Relaxed surfaces of Zr3Ni6Be2 (Im-3m)

Miller indices refer to the conventional cell with roughly a = 8.3 Å. A slab's termination, or an adsorbate's site, needn't be the most stable one. Unless it was free, the lattice is the bulk crystal's, which may come from another functional.

A (110) slab (8 Be, 24 Ni and 12 Zr atoms), relaxed in r2SCAN with the first 17 atoms held:
44
Lattice="7.2082 0 0 -2.4027 6.7959 0 0 0 25.1032" pbc="T T F"
Be 1.201 1.699 10.443
Be 3.604 5.097 10.443
Ni 0 0 11.426
Ni 4.805 0.002 11.423
Ni 6.406 2.265 11.423
Ni -1.6 4.531 11.423
Ni 0 6.794 11.423
Zr 3.764 2.435 11.718
Zr 1.041 4.361 11.718
Be 3.604 0 13.385
Ni 5.608 1.131 13.385
Zr 1.041 1.472 13.385
Be -1.201 3.398 13.385
Zr 3.764 5.324 13.385
Ni -0.803 5.664 13.385
Zr 3.764 2.435 15.053
Zr 1.041 4.361 15.053
Be 3.604 0 7.562
Zr 1.372 1.941 7.578
Ni 3.964 2.294 7.574
Be -1.201 3.398 7.562
Ni 0.841 4.502 7.574
Zr 3.433 4.855 7.578
Zr 5.85 0.96 9.153
Zr -1.045 5.836 9.153
Ni 3.151 1.105 9.44
Ni -0.008 3.339 9.44
Ni 2.403 3.398 9.394
Ni 4.813 3.457 9.44
Ni 1.655 5.69 9.44
Ni 0 0 15.394
Ni 4.815 0.004 15.364
Ni 6.407 2.255 15.364
Ni -1.602 4.541 15.364
Ni -0.01 6.792 15.364
Be 1.219 1.723 16.349
Be 3.587 5.073 16.349
Ni 3.31 1.201 17.235
Ni 4.777 3.275 17.235
Ni 2.403 3.398 17.181
Ni 0.029 3.521 17.235
Ni 1.495 5.595 17.235
Zr 5.828 0.976 17.511
Zr -1.023 5.82 17.511

A (100) slab (12 Be, 36 Ni and 18 Zr atoms), relaxed in r2SCAN with the first 22 atoms held:
66
Lattice="8.3233 0 0 0 8.3233 0 0 0 26.0992" pbc="T T F"
Ni 4.162 1.386 11.662
Ni 1.386 4.162 11.662
Ni 6.938 4.162 11.662
Ni 4.162 6.938 11.662
Zr 4.162 4.162 12.079
Be 2.081 2.081 12.357
Be 6.242 2.081 12.357
Be 2.081 6.242 12.357
Be 6.242 6.242 12.357
Zr 0 0 12.634
Ni 2.776 0 13.052
Ni 5.547 0 13.052
Ni 0 2.776 13.052
Ni 0 5.547 13.052
Ni 1.386 1.386 14.438
Ni 6.938 1.386 14.438
Zr 4.162 1.803 14.438
Zr 1.803 4.162 14.438
Zr 6.52 4.162 14.438
Zr 4.162 6.52 14.438
Ni 1.386 6.938 14.438
Ni 6.938 6.938 14.438
Ni 2.581 0 7.684
Ni 5.743 0 7.684
Ni 0 2.581 7.684
Ni 0 5.743 7.684
Zr 0 0 8.025
Be 2.03 2.03 8.343
Be 6.293 2.03 8.343
Be 2.03 6.293 8.343
Be 6.293 6.293 8.343
Zr 4.162 4.162 8.459
Ni 4.162 1.395 8.81
Ni 1.395 4.162 8.81
Ni 6.929 4.162 8.81
Ni 4.162 6.929 8.81
Zr 2.378 0 10.29
Zr 5.945 0 10.29
Zr 0 2.378 10.29
Ni 2.808 2.808 10.251
Ni 5.515 2.808 10.251
Ni 2.808 5.515 10.251
Ni 5.515 5.515 10.251
Zr 0 5.945 10.29
Ni 2.77 0 15.828
Ni 5.553 0 15.828
Ni 0 2.77 15.828
Ni 0 5.553 15.828
Zr 0 0 16.253
Be 2.077 2.077 16.529
Be 6.247 2.077 16.529
Be 2.077 6.247 16.529
Be 6.247 6.247 16.529
Zr 4.162 4.162 16.816
Ni 4.162 1.383 17.246
Ni 1.383 4.162 17.246
Ni 6.94 4.162 17.246
Ni 4.162 6.94 17.246
Zr 2.394 0 18.429
Zr 5.929 0 18.429
Zr 0 2.394 18.429
Zr 0 5.929 18.429
Ni 2.766 2.766 18.563
Ni 5.558 2.766 18.563
Ni 2.766 5.558 18.563
Ni 5.558 5.558 18.563

A (310) slab (16 Be, 48 Ni and 24 Zr atoms), relaxed in r2SCAN with the first 36 atoms held:
88
Lattice="8.3233 0 0 -4.1616 13.1602 0 0 0 25.531" pbc="T T F"
Ni 2.776 2.631 11.01
Ni 5.547 2.631 11.01
Ni 4.162 7.017 11.011
Ni 0 11.405 11.008
Zr 0 3.027 11.142
Zr 4.162 9.782 11.493
Ni 1.386 0.878 11.886
Ni 6.938 0.878 11.886
Zr 2.358 5.264 11.888
Zr 5.965 5.264 11.888
Ni -1.386 9.65 11.889
Ni 1.386 9.65 11.889
Be -2.081 11.844 11.888
Be 2.081 11.844 11.888
Zr 4.162 0.746 12.282
Zr 0 7.502 12.633
Ni 4.162 3.511 12.764
Ni 2.776 7.898 12.765
Ni 5.547 7.898 12.765
Ni 4.162 12.284 12.767
Be 2.081 2.632 13.204
Be 6.242 2.632 13.204
Ni 0 1.753 13.643
Ni 4.162 6.141 13.641
Ni -2.776 10.527 13.642
Ni 2.776 10.527 13.642
Zr 0 10.923 13.774
Zr 0 4.518 14.125
Zr 1.803 0 14.52
Zr 6.52 0 14.52
Ni 2.776 4.386 14.521
Ni 5.547 4.386 14.521
Be -2.081 6.58 14.52
Be 2.081 6.58 14.52
Ni -1.386 8.774 14.518
Ni 1.386 8.774 14.518
Ni 0 0.492 7.741
Be -2.078 13.114 8.128
Be 2.078 13.114 8.128
Ni -1.401 8.01 8.448
Ni 1.401 8.01 8.448
Ni 0 12.336 8.458
Ni 0 3.621 8.583
Zr 4.162 8.131 8.688
Zr 4.162 1.935 8.886
Ni 1.389 1.789 9.197
Ni 6.934 1.789 9.197
Ni 2.67 6.096 9.281
Ni 5.653 6.096 9.281
Zr -1.767 10.492 9.308
Zr 1.767 10.492 9.308
Be 2.036 3.959 9.388
Be 6.287 3.959 9.388
Zr 0 6.026 9.602
Zr 4.162 12.729 10.008
Ni 4.162 4.396 10.071
Ni 2.796 0.052 10.153
Ni 5.528 0.052 10.153
Ni 0 8.756 10.159
Be -2.091 7.889 10.55
Be 2.091 7.889 10.55
Zr 4.162 8.605 14.945
Zr 4.162 2.229 15.272
Ni 1.35 2.639 15.406
Ni 6.973 2.639 15.406
Ni 0 6.996 15.352
Ni 4.162 11.417 15.411
Be -2.098 10.531 15.853
Be 2.098 10.531 15.853
Ni 0 9.666 16.249
Ni 0 0.854 16.341
Ni -1.35 5.254 16.328
Ni 1.35 5.254 16.328
Zr 4.162 5.653 16.347
Zr 0 12.384 16.806
Be 2.125 1.312 17.021
Be 6.198 1.312 17.021
Zr -1.726 7.908 17.003
Zr 1.726 7.908 17.003
Ni 2.869 3.485 17.09
Ni 5.454 3.485 17.09
Ni -2.662 12.322 17.134
Ni 2.662 12.322 17.134
Zr 0 3.342 17.451
Zr 4.162 10.256 17.701
Ni 4.162 1.614 17.815
Ni -1.43 10.372 17.951
Ni 1.43 10.372 17.951

A (211) slab (12 Be, 36 Ni and 18 Zr atoms), relaxed in r2SCAN with the first 22 atoms held:
66
Lattice="7.2082 0 0 0 11.7709 0 0 0 24.2328" pbc="T T F"
Be 3.604 0 10.9
Ni 0 1.96 10.9
Ni 2.403 1.963 10.898
Ni 4.805 1.963 10.902
Be 3.604 5.885 10.9
Ni 0 9.811 10.9
Ni 2.403 9.808 10.898
Ni 4.805 9.808 10.902
Zr 5.846 4.218 11.863
Zr 5.846 7.553 11.863
Ni 5.608 0 12.031
Ni 3.205 3.923 12.033
Ni 3.205 7.848 12.033
Zr 1.041 0 12.372
Be 1.201 2.943 12.599
Be 1.201 8.828 12.599
Zr 1.362 5.885 12.825
Ni 6.406 1.963 13.164
Ni 4.003 5.885 13.166
Ni 6.406 9.808 13.164
Zr 3.764 1.668 13.335
Zr 3.764 10.103 13.335
Ni 4.749 3.965 7.6
Ni 4.749 7.806 7.6
Be 1.271 0 7.715
Ni 2.303 3.865 7.689
Ni 7.144 4.036 7.671
Be 1.163 5.885 7.658
Ni 7.144 7.735 7.671
Ni 2.303 7.906 7.689
Zr 3.442 1.708 8.539
Zr 3.442 10.063 8.539
Ni 0.832 1.967 8.567
Ni 3.198 5.885 8.581
Ni 0.832 9.804 8.567
Zr 5.824 5.885 8.975
Be 6.003 2.982 9.214
Be 6.003 8.789 9.214
Zr 6.156 0 9.459
Ni 1.582 0 9.776
Ni 4.003 3.948 9.791
Ni 4.003 7.822 9.791
Zr 1.353 4.2 9.942
Zr 1.353 7.571 9.942
Be 5.99 0 14.29
Ni 0.03 3.933 14.274
Ni 2.441 3.938 14.264
Ni 4.831 3.932 14.324
Be 6.008 5.885 14.284
Ni 0.03 7.838 14.274
Ni 2.441 7.833 14.264
Ni 4.831 7.839 14.324
Zr 1.055 1.714 15.255
Zr 1.055 10.057 15.255
Ni 5.571 1.945 15.469
Ni 0.713 5.885 15.529
Ni 5.571 9.826 15.469
Zr 3.452 5.885 15.781
Be 3.58 2.878 15.9
Be 3.58 8.893 15.9
Zr 3.915 0 16.112
Ni 6.579 0 16.414
Ni 1.6 3.896 16.443
Ni 1.6 7.875 16.443
Zr 6.191 4.17 16.568
Zr 6.191 7.601 16.568

A (321) slab (20 Be, 60 Ni and 30 Zr atoms), relaxed in r2SCAN with the first 44 atoms held:
110
Lattice="7.2082 0 0 -2.4027 17.9803 0 0 0 26.977" pbc="T T F"
Zr -1.362 15.776 11.543
Zr 5.846 2.033 11.84
Ni 2.403 7.705 11.949
Ni 3.205 1.711 11.951
Ni 0 7.708 11.951
Ni 4.805 7.704 11.953
Ni 4.003 13.698 11.95
Zr 1.362 13.956 12.173
Be 1.201 0.642 12.322
Be 3.604 9.632 12.322
Zr 5.846 5.309 12.47
Ni 3.205 5.566 12.693
Ni 0 11.557 12.692
Ni 2.403 11.56 12.691
Ni 4.805 11.559 12.694
Ni 4.003 17.553 12.692
Zr 1.362 17.231 12.804
Zr 1.362 3.489 13.1
Ni 4.003 3.425 13.435
Be 1.201 6.422 13.434
Ni 5.608 9.418 13.433
Be 3.604 15.412 13.434
Zr 1.041 9.354 13.767
Zr -1.362 13.592 14.064
Ni 0 1.283 14.177
Ni 2.403 1.286 14.176
Ni 4.805 1.284 14.173
Ni -0.803 7.277 14.175
Ni 3.205 13.27 14.176
Zr 3.764 7.534 14.398
Be 6.007 3.211 14.546
Be 1.201 12.201 14.546
Zr -1.362 16.867 14.695
Ni 0 5.138 14.919
Ni 2.403 5.135 14.917
Ni 4.805 5.139 14.915
Ni -0.803 11.132 14.917
Ni 3.205 17.125 14.918
Zr 3.764 10.81 15.028
Zr 1.362 15.048 15.325
Be 3.604 0 15.658
Ni 0.803 2.997 15.657
Be -1.201 8.99 15.658
Ni 4.003 14.983 15.66
Ni 4.743 2.55 7.596
Ni 2.305 2.465 7.695
Ni -0.073 2.659 7.697
Be 1.16 4.468 8.028
Zr 3.373 0.194 8.132
Ni 0.835 0.516 8.286
Ni 4.745 6.367 8.328
Ni -0.07 6.285 8.386
Ni 2.298 6.451 8.432
Zr 3.761 16.348 8.741
Ni 3.196 4.301 8.922
Be 5.966 1.299 8.982
Ni -0.918 16.234 9.07
Be 1.273 10.239 9.196
Zr 5.812 4.219 9.304
Ni 3.983 2.151 9.742
Ni 0.831 8.144 9.656
Zr 3.44 8.401 9.682
Ni 2.363 14.05 9.826
Ni -0.006 14.164 9.842
Ni 4.832 14.275 9.759
Zr 1.338 2.382 9.968
Be 5.999 7.028 10.1
Be 1.17 16.021 10.091
Zr 3.467 11.771 10.3
Ni 0.892 12.012 10.422
Ni 2.378 17.965 10.438
Ni 4.002 5.967 10.486
Ni -0.014 17.966 10.47
Ni 4.768 17.958 10.46
Zr 1.353 5.692 10.587
Zr -1.043 9.907 10.906
Be 3.587 3.859 11.193
Ni 1.591 9.839 11.217
Be -1.162 12.876 11.219
Ni 3.195 15.848 11.191
Zr 3.474 2.945 16.008
Zr 1.049 7.139 16.274
Ni 1.66 0.895 16.411
Ni 5.578 6.837 16.44
Ni 4.827 12.841 16.426
Ni 0.027 12.858 16.376
Ni 2.435 12.856 16.367
Zr 6.164 1.144 16.617
Be 3.574 5.865 16.687
Be -1.209 14.767 16.751
Zr 1.049 10.489 16.915
Ni 1.599 4.678 17.096
Ni 0.015 16.712 17.15
Ni 4.807 16.667 17.15
Ni 2.428 16.754 17.117
Zr 6.2 4.437 17.159
Ni 5.566 10.667 17.176
Zr 3.921 8.641 17.444
Ni -0.63 8.577 17.741
Be 1.19 2.565 17.816
Be 3.576 11.508 17.775
Ni 0.692 14.531 17.993
Zr 3.425 14.489 18.218
Zr 3.447 0.709 18.433
Ni 1.593 12.404 18.498
Ni 0.829 0.407 18.556
Zr -1.027 12.647 18.672
Be 3.61 17.329 18.916
Ni 1.554 16.37 19.226
Zr -1.042 15.984 19.324
